Relaxed structures from a DFT study of these cases:
- the reaction Ti(acac)* + Hacac(g) → Ti(acac)2* + H* (on O) at a top Ti atom (originally bonded to 5 O) on bare rutile TiO2(110)
- a top Ti atom (originally bonded to 5 O) carrying 1 acac (the surface has 1 H on its O atoms) on bare rutile TiO2(110)
- a top Ti atom (originally bonded to 5 O) carrying 2 acac (the surface has 2 H on its O atoms) on bare rutile TiO2(110)

They can include metastable forms and reference structures, such as a clean host or a free molecule. Learned potentials proposed many of the starting structures, and made any amorphous part.

A slab (C10H28O82Ti36), relaxed in r2SCAN+rVV10 with the first 54 atoms held:
156
Lattice="10.9719 0 0 3.3121 10.4601 0 0 0 30" pbc="T T F"
H 0.693 0.504 6
H 3.074 2.247 6
H 5.455 3.991 6
H 7.835 5.734 6
H 10.216 7.477 6
H 12.597 9.221 6
H 6.201 1.511 6.433
O 2.484 1.582 6.391
O 4.865 3.325 6.391
H 8.581 3.255 6.433
H 10.962 4.998 6.433
O 7.245 5.068 6.391
H 2.371 6.741 6.433
O 9.626 6.812 6.391
H 4.751 8.485 6.433
O 12.007 8.555 6.391
H 7.132 10.228 6.433
O 3.415 10.299 6.391
O 6.676 0.872 7.001
O 9.057 2.615 7.001
O 11.438 4.358 7.001
O 2.846 6.102 7.001
O 5.227 7.845 7.001
O 7.608 9.588 7.001
Ti 0 0 8.27
Ti 5.486 0 8.27
O 9.032 0.152 8.27
O 4.321 1.591 8.27
Ti 2.381 1.743 8.27
Ti 7.867 1.743 8.27
O 11.413 1.895 8.27
O 6.701 3.335 8.27
Ti 4.761 3.487 8.27
Ti 10.247 3.487 8.27
O 2.821 3.639 8.27
O 9.082 5.078 8.27
Ti 1.656 5.23 8.27
Ti 7.142 5.23 8.27
O 5.202 5.382 8.27
O 11.463 6.821 8.27
Ti 4.037 6.973 8.27
Ti 9.523 6.973 8.27
O 7.583 7.125 8.27
O 2.871 8.565 8.27
Ti 6.417 8.717 8.27
Ti 11.903 8.717 8.27
O 9.963 8.869 8.27
O 5.252 10.308 8.27
O 6.676 0.872 9.538
O 9.057 2.615 9.538
O 11.438 4.358 9.538
O 2.846 6.102 9.538
O 5.227 7.845 9.538
O 7.608 9.588 9.538
O 0.021 0.022 10.304
O 2.395 1.736 10.309
O 4.758 3.492 10.304
O 7.129 5.209 10.292
O 9.536 6.976 10.281
O 11.939 8.731 10.289
Ti 8.308 6.086 11.403
Ti 10.759 7.875 11.419
Ti 6.691 0.879 11.536
O 4.755 1.014 11.543
O 7.107 2.758 11.525
Ti 5.859 4.304 11.509
O 9.498 4.53 11.52
O 11.867 6.264 11.525
O 7.182 7.67 11.527
O 3.304 8.013 11.521
O 9.582 9.426 11.529
Ti 13.201 9.663 11.482
O 8.621 0.711 11.572
Ti 3.534 2.544 11.582
O 10.996 2.47 11.577
O 2.409 4.217 11.578
Ti 11.446 4.37 11.577
O 4.801 5.943 11.573
Ti 5.215 7.87 11.553
O 5.684 9.738 11.56
Ti 1.253 0.94 11.665
Ti 9.051 2.637 11.678
Ti 2.851 6.098 11.669
Ti 7.62 9.575 11.659
O 2.391 1.785 12.817
O 7.181 5.222 12.813
O 9.529 6.968 12.827
O 11.904 8.696 12.815
O 4.822 3.436 12.903
O 3.334 10.431 12.884
O 6.646 0.885 13.535
O 8.989 2.674 13.52
O 11.385 4.411 13.523
O 2.809 6.194 13.511
O 5.238 7.86 13.503
O 7.666 9.548 13.511
H 2.438 3.037 14.094
Ti 7.129 5.203 14.58
Ti 9.532 6.96 14.595
Ti 11.959 8.709 14.587
O 2.832 3.738 14.659
Ti 10.988 0.139 14.827
Ti 4.772 3.456 14.84
Ti 6.381 8.566 14.824
O 9.009 0.13 14.87
Ti 7.831 1.671 14.876
O 11.162 1.88 14.881
Ti 10.336 3.558 14.864
O 5.247 5.377 14.854
Ti 4.002 6.984 14.94
O 2.799 8.553 14.925
Ti 8.894 10.43 14.889
O 6.716 3.376 14.951
O 9.034 5.127 15.015
Ti 12.615 5.283 14.981
O 11.423 6.874 14.974
O 7.616 7.093 14.962
O 9.968 8.819 14.988
O 5.304 10.318 14.974
O 4.334 1.571 15.133
O 6.723 0.845 16.042
O 5.234 7.833 16.027
O 11.443 4.37 16.054
O 2.876 6.068 16.068
O 7.521 9.688 16.07
Ti 3.024 0.686 16.201
O 9.016 2.645 16.178
H 8.515 3.255 16.729
O 4.623 3.651 16.822
O 3.421 10.423 16.845
O 2.321 2.266 16.977
H 12.731 8.061 17.312
H 12.011 9.705 17.352
H 5.13 6.157 17.7
C 4.186 4.266 17.84
C 12.724 9.029 17.828
C 3.14 9.603 17.771
H 10.958 2.629 17.946
C 2.067 3.001 17.993
O 5.971 10.419 18.016
C 2.951 3.974 18.443
C 5.068 5.329 18.415
H 6.076 4.928 18.543
C 11.749 2.728 18.69
C 4.075 9.197 18.735
C 5.424 9.558 18.775
H 12.414 8.839 18.856
H 0.86 1.762 19.199
H 7.058 8.309 19.23
H 2.658 4.564 19.3
H 11.503 3.502 19.414
H 4.698 5.707 19.367
H 3.735 8.488 19.478
C 6.335 8.919 19.78
H 6.903 9.69 20.303
H 5.804 8.294 20.494

A slab (C10H28O82Ti36), relaxed in r2SCAN+rVV10 with the first 54 atoms held:
156
Lattice="10.9719 0 0 3.3121 10.4601 0 0 0 30" pbc="T T F"
H 0.693 0.504 6
H 3.074 2.247 6
H 5.455 3.991 6
H 7.835 5.734 6
H 10.216 7.477 6
H 12.597 9.221 6
H 6.201 1.511 6.433
O 2.484 1.582 6.391
O 4.865 3.325 6.391
H 8.581 3.255 6.433
H 10.962 4.998 6.433
O 7.245 5.068 6.391
H 2.371 6.741 6.433
O 9.626 6.812 6.391
H 4.751 8.485 6.433
O 12.007 8.555 6.391
H 7.132 10.228 6.433
O 3.415 10.299 6.391
O 6.676 0.872 7.001
O 9.057 2.615 7.001
O 11.438 4.358 7.001
O 2.846 6.102 7.001
O 5.227 7.845 7.001
O 7.608 9.588 7.001
Ti 0 0 8.27
Ti 5.486 0 8.27
O 9.032 0.152 8.27
O 4.321 1.591 8.27
Ti 2.381 1.743 8.27
Ti 7.867 1.743 8.27
O 11.413 1.895 8.27
O 6.701 3.335 8.27
Ti 4.761 3.487 8.27
Ti 10.247 3.487 8.27
O 2.821 3.639 8.27
O 9.082 5.078 8.27
Ti 1.656 5.23 8.27
Ti 7.142 5.23 8.27
O 5.202 5.382 8.27
O 11.463 6.821 8.27
Ti 4.037 6.973 8.27
Ti 9.523 6.973 8.27
O 7.583 7.125 8.27
O 2.871 8.565 8.27
Ti 6.417 8.717 8.27
Ti 11.903 8.717 8.27
O 9.963 8.869 8.27
O 5.252 10.308 8.27
O 6.676 0.872 9.538
O 9.057 2.615 9.538
O 11.438 4.358 9.538
O 2.846 6.102 9.538
O 5.227 7.845 9.538
O 7.608 9.588 9.538
O 2.401 1.734 10.304
O 4.773 3.47 10.297
O 7.145 5.204 10.289
O 9.544 6.962 10.284
O 11.941 8.721 10.288
O 3.34 10.457 10.297
Ti 8.317 6.074 11.424
Ti 10.756 7.866 11.424
O 8.641 0.709 11.549
O 11.004 2.461 11.547
O 2.42 4.21 11.537
Ti 5.877 4.294 11.478
O 9.506 4.52 11.543
O 4.802 5.936 11.531
O 11.887 6.261 11.535
O 7.189 7.67 11.522
O 3.302 7.995 11.544
O 9.57 9.41 11.529
Ti 13.198 9.643 11.476
O 5.683 9.721 11.549
Ti 1.268 0.926 11.619
Ti 6.69 0.867 11.642
O 4.758 1.009 11.56
Ti 3.524 2.549 11.621
Ti 9.062 2.603 11.642
O 7.122 2.761 11.561
Ti 11.438 4.348 11.607
Ti 2.852 6.074 11.575
Ti 5.234 7.851 11.575
Ti 7.622 9.58 11.607
O 2.394 1.739 12.806
O 7.164 5.234 12.807
O 9.537 6.969 12.821
O 11.911 8.704 12.806
O 4.77 3.494 12.881
O 3.333 10.442 12.88
O 6.699 0.844 13.525
O 9.071 2.618 13.525
O 11.452 4.365 13.513
O 2.858 6.091 13.514
O 5.253 7.829 13.514
O 7.63 9.556 13.512
Ti 7.104 5.236 14.584
Ti 9.539 6.965 14.596
Ti 11.974 8.691 14.583
Ti 4.054 6.963 14.682
Ti 0.061 0.083 14.79
Ti 4.734 3.382 14.792
O 9.073 0.093 14.923
O 4.297 1.58 14.901
O 11.471 1.886 14.907
O 6.696 3.372 14.917
O 9.048 5.116 14.944
Ti 12.533 5.134 14.9
O 5.245 5.421 14.878
O 11.47 6.837 14.936
O 7.61 7.089 14.942
O 2.863 8.505 14.871
Ti 6.545 8.793 14.899
O 10.032 8.81 14.95
Ti 7.884 1.733 14.962
O 2.786 3.544 15.005
Ti 10.189 3.479 14.951
O 5.322 10.382 14.998
Ti 8.89 10.449 14.952
Ti 2.395 1.733 15.622
O 11.37 4.424 16.037
O 7.708 9.503 16.036
O 6.703 0.869 16.072
O 9.062 2.598 16.072
O 2.907 6.041 16.116
O 5.198 7.888 16.116
H 3.418 5.401 16.633
H 4.685 8.529 16.63
O 4.663 3.527 16.821
O 3.454 10.392 16.821
O 3.344 1.05 17.221
O 1.451 2.419 17.227
H 7.348 3.718 17.587
H 11.735 10.199 17.579
C 10.438 0.295 17.843
C 5.332 3.163 17.847
H 6.285 5.065 18.032
H 12.799 8.851 18.018
C 4.083 1.039 18.244
C 11.677 2.424 18.244
C 6.506 4.013 18.226
C 12.578 9.901 18.217
H 11.529 4.509 18.511
H 7.535 9.414 18.51
C 10.741 1.434 18.587
C 5.021 2.026 18.591
C 11.813 3.641 19.112
C 7.25 10.282 19.109
H 6.806 3.874 19.263
H 12.276 10.035 19.255
H 1.891 3.768 19.384
H 6.198 10.159 19.375
H 10.142 1.621 19.467
H 5.615 1.838 19.475
H 11.199 3.589 20.008
H 7.859 10.332 20.009

A slab (C10H28O82Ti36), relaxed in r2SCAN+rVV10 with the first 54 atoms held:
156
Lattice="10.9719 0 0 3.3121 10.4601 0 0 0 30" pbc="T T F"
H 0.693 0.504 6
H 3.074 2.247 6
H 5.455 3.991 6
H 7.835 5.734 6
H 10.216 7.477 6
H 12.597 9.221 6
H 6.201 1.511 6.433
O 2.484 1.582 6.391
O 4.865 3.325 6.391
H 8.581 3.255 6.433
H 10.962 4.998 6.433
O 7.245 5.068 6.391
H 2.371 6.741 6.433
O 9.626 6.812 6.391
H 4.751 8.485 6.433
O 12.007 8.555 6.391
H 7.132 10.228 6.433
O 3.415 10.299 6.391
O 6.676 0.872 7.001
O 9.057 2.615 7.001
O 11.438 4.358 7.001
O 2.846 6.102 7.001
O 5.227 7.845 7.001
O 7.608 9.588 7.001
Ti 0 0 8.27
Ti 5.486 0 8.27
O 9.032 0.152 8.27
O 4.321 1.591 8.27
Ti 2.381 1.743 8.27
Ti 7.867 1.743 8.27
O 11.413 1.895 8.27
O 6.701 3.335 8.27
Ti 4.761 3.487 8.27
Ti 10.247 3.487 8.27
O 2.821 3.639 8.27
O 9.082 5.078 8.27
Ti 1.656 5.23 8.27
Ti 7.142 5.23 8.27
O 5.202 5.382 8.27
O 11.463 6.821 8.27
Ti 4.037 6.973 8.27
Ti 9.523 6.973 8.27
O 7.583 7.125 8.27
O 2.871 8.565 8.27
Ti 6.417 8.717 8.27
Ti 11.903 8.717 8.27
O 9.963 8.869 8.27
O 5.252 10.308 8.27
O 6.676 0.872 9.538
O 9.057 2.615 9.538
O 11.438 4.358 9.538
O 2.846 6.102 9.538
O 5.227 7.845 9.538
O 7.608 9.588 9.538
O 0.013 0.019 10.289
O 2.412 1.757 10.296
O 4.755 3.496 10.308
O 7.128 5.213 10.292
O 9.537 6.981 10.291
O 11.924 8.725 10.297
Ti 8.303 6.087 11.412
Ti 13.16 9.651 11.434
Ti 6.684 0.895 11.544
O 4.755 1.016 11.545
O 7.108 2.757 11.526
Ti 5.854 4.325 11.495
O 9.496 4.53 11.525
O 11.862 6.264 11.537
O 7.176 7.671 11.543
Ti 10.73 7.872 11.455
O 3.297 8.022 11.515
O 9.579 9.422 11.545
O 5.68 9.743 11.537
O 8.624 0.706 11.567
Ti 1.277 0.97 11.564
O 10.995 2.466 11.558
Ti 3.556 2.565 11.642
O 2.412 4.223 11.593
Ti 11.448 4.372 11.592
O 4.797 5.949 11.589
Ti 5.208 7.885 11.587
Ti 9.05 2.643 11.683
Ti 2.841 6.111 11.678
Ti 7.615 9.576 11.665
O 2.376 1.766 12.802
O 7.182 5.218 12.808
O 9.529 6.964 12.833
O 11.925 8.702 12.838
O 3.351 10.442 12.845
O 4.821 3.429 12.893
O 6.656 0.876 13.533
O 8.999 2.655 13.523
O 11.384 4.378 13.528
O 2.795 6.231 13.521
O 5.202 7.915 13.526
O 7.633 9.57 13.514
H 2.421 3.021 14.121
O 2.827 3.743 14.647
Ti 7.119 5.209 14.578
Ti 9.514 6.949 14.611
Ti 11.955 8.709 14.617
Ti 0.075 0.072 14.653
O 5.237 5.376 14.834
O 9.035 0.121 14.933
Ti 7.834 1.637 14.896
Ti 4.771 3.429 14.856
Ti 10.338 3.496 14.882
O 7.605 7.102 14.943
Ti 6.338 8.601 14.898
Ti 8.862 10.419 14.878
O 11.114 1.826 14.981
O 6.709 3.375 14.951
O 9.027 5.122 15.012
Ti 12.593 5.272 14.983
O 11.417 6.877 14.984
Ti 3.996 6.956 14.969
O 2.822 8.609 15.034
O 9.971 8.823 14.978
O 4.318 1.571 15.122
O 5.223 10.299 15.169
O 6.704 0.832 16.037
O 11.431 4.367 16.057
O 2.866 6.046 16.073
O 5.249 7.758 16.066
O 7.521 9.659 16.069
O 8.979 2.666 16.199
Ti 3.1 0.741 16.386
H 8.451 3.327 16.658
O 4.57 3.647 16.791
O 2.201 2.288 17.005
H 5.308 5.995 17.783
O 5.366 10.182 17.821
O 4.342 1.004 17.939
C 4.191 4.201 17.862
H 10.88 2.817 18.027
C 2.01 3.033 18.029
C 2.955 3.948 18.478
C 5.158 5.162 18.478
H 6.121 4.661 18.602
H 6.749 0.315 18.677
H 4.313 8.012 18.695
C 11.696 2.813 18.751
C 5.809 9.503 18.798
C 4.658 0.171 18.851
H 0.753 1.814 19.197
C 7.121 9.608 19.277
H 2.715 4.518 19.365
H 4.817 5.543 19.437
C 6.001 0.385 19.471
H 11.524 3.558 19.526
C 4.81 8.608 19.462
H 6.057 1.4 19.87
H 4.044 9.227 19.937
H 7.437 8.97 20.09
H 5.263 7.965 20.214
H 9.529 10.127 20.259

A slab (C10H28O82Ti36), relaxed in r2SCAN+rVV10 with the first 54 atoms held:
156
Lattice="10.9719 0 0 3.3121 10.4601 0 0 0 30" pbc="T T F"
H 0.693 0.504 6
H 3.074 2.247 6
H 5.455 3.991 6
H 7.835 5.734 6
H 10.216 7.477 6
H 12.597 9.221 6
H 6.201 1.511 6.433
O 2.484 1.582 6.391
O 4.865 3.325 6.391
H 8.581 3.255 6.433
H 10.962 4.998 6.433
O 7.245 5.068 6.391
H 2.371 6.741 6.433
O 9.626 6.812 6.391
H 4.751 8.485 6.433
O 12.007 8.555 6.391
H 7.132 10.228 6.433
O 3.415 10.299 6.391
O 6.676 0.872 7.001
O 9.057 2.615 7.001
O 11.438 4.358 7.001
O 2.846 6.102 7.001
O 5.227 7.845 7.001
O 7.608 9.588 7.001
Ti 0 0 8.27
Ti 5.486 0 8.27
O 9.032 0.152 8.27
O 4.321 1.591 8.27
Ti 2.381 1.743 8.27
Ti 7.867 1.743 8.27
O 11.413 1.895 8.27
O 6.701 3.335 8.27
Ti 4.761 3.487 8.27
Ti 10.247 3.487 8.27
O 2.821 3.639 8.27
O 9.082 5.078 8.27
Ti 1.656 5.23 8.27
Ti 7.142 5.23 8.27
O 5.202 5.382 8.27
O 11.463 6.821 8.27
Ti 4.037 6.973 8.27
Ti 9.523 6.973 8.27
O 7.583 7.125 8.27
O 2.871 8.565 8.27
Ti 6.417 8.717 8.27
Ti 11.903 8.717 8.27
O 9.963 8.869 8.27
O 5.252 10.308 8.27
O 6.676 0.872 9.538
O 9.057 2.615 9.538
O 11.438 4.358 9.538
O 2.846 6.102 9.538
O 5.227 7.845 9.538
O 7.608 9.588 9.538
O 0.015 0.023 10.313
O 2.367 1.732 10.297
O 4.757 3.502 10.284
O 7.144 5.231 10.293
O 9.534 6.983 10.293
O 11.938 8.738 10.292
Ti 5.886 4.366 11.424
Ti 8.322 6.136 11.446
Ti 10.753 7.915 11.429
Ti 6.671 0.918 11.541
O 4.748 1.021 11.515
Ti 3.479 2.56 11.516
O 7.1 2.769 11.5
O 9.494 4.538 11.522
O 11.869 6.267 11.528
O 7.18 7.674 11.548
O 3.302 8.007 11.532
O 9.577 9.431 11.549
Ti 13.185 9.689 11.494
O 8.614 0.715 11.584
O 10.988 2.471 11.595
O 2.412 4.217 11.574
Ti 11.437 4.399 11.581
O 4.797 5.937 11.582
Ti 5.205 7.896 11.586
O 5.678 9.736 11.559
Ti 1.221 0.946 11.707
Ti 9.048 2.655 11.668
Ti 2.842 6.121 11.696
Ti 7.613 9.604 11.673
O 2.412 1.777 12.802
O 4.829 3.415 12.841
O 7.155 5.221 12.83
O 9.528 6.97 12.836
O 11.916 8.685 12.819
O 3.35 10.412 12.892
O 6.61 0.934 13.531
O 8.944 2.703 13.509
O 11.393 4.433 13.519
O 2.806 6.18 13.539
O 5.227 7.874 13.535
O 7.635 9.591 13.52
H 2.408 2.987 14.359
Ti 4.797 3.417 14.623
Ti 7.113 5.233 14.604
Ti 9.514 6.978 14.613
Ti 11.98 8.727 14.6
O 8.999 0.135 14.848
O 11.15 1.898 14.761
Ti 10.325 3.554 14.832
O 2.86 3.744 14.783
Ti 0.092 0.141 14.871
Ti 7.836 1.664 14.863
O 5.192 5.31 14.926
Ti 6.333 8.632 14.879
Ti 8.887 10.431 14.903
O 6.689 3.391 15.016
O 9.011 5.134 15.008
Ti 12.592 5.301 15.01
O 11.404 6.888 14.999
Ti 3.995 6.965 15.01
O 7.6 7.111 14.961
O 2.81 8.561 14.959
O 9.963 8.838 14.962
O 5.293 10.324 15.133
O 4.338 1.647 15.206
O 6.735 0.837 16.043
O 11.413 4.362 16.047
O 2.837 6.077 16.113
O 5.249 7.788 16.063
O 7.563 9.69 16.08
O 9.021 2.634 16.157
Ti 3.139 0.753 16.42
H 8.557 3.265 16.715
O 10.873 0.16 16.835
O 1.915 2.069 17.029
H 8.425 0.173 17.831
C 10.472 0.695 17.902
O 4.418 1.408 17.872
O 5.798 10.094 17.952
C 1.258 2.451 18.063
H 1.928 4.455 18.081
C 9.264 0.068 18.527
C 11.091 1.8 18.518
H 12.761 9.458 18.649
H 5.656 7.595 18.671
C 4.913 0.759 18.845
H 6.809 1.687 18.765
C 1.829 3.625 18.782
C 6.475 9.523 18.865
H 2.839 3.365 19.114
C 7.711 10.002 19.307
H 10.631 2.184 19.419
H 9.005 0.512 19.486
C 6.076 1.414 19.525
C 5.838 8.315 19.473
H 12.194 3.925 19.634
H 4.86 8.587 19.877
H 5.733 2.338 19.997
H 8.21 9.495 20.12
H 6.532 0.775 20.278
H 6.449 7.87 20.256
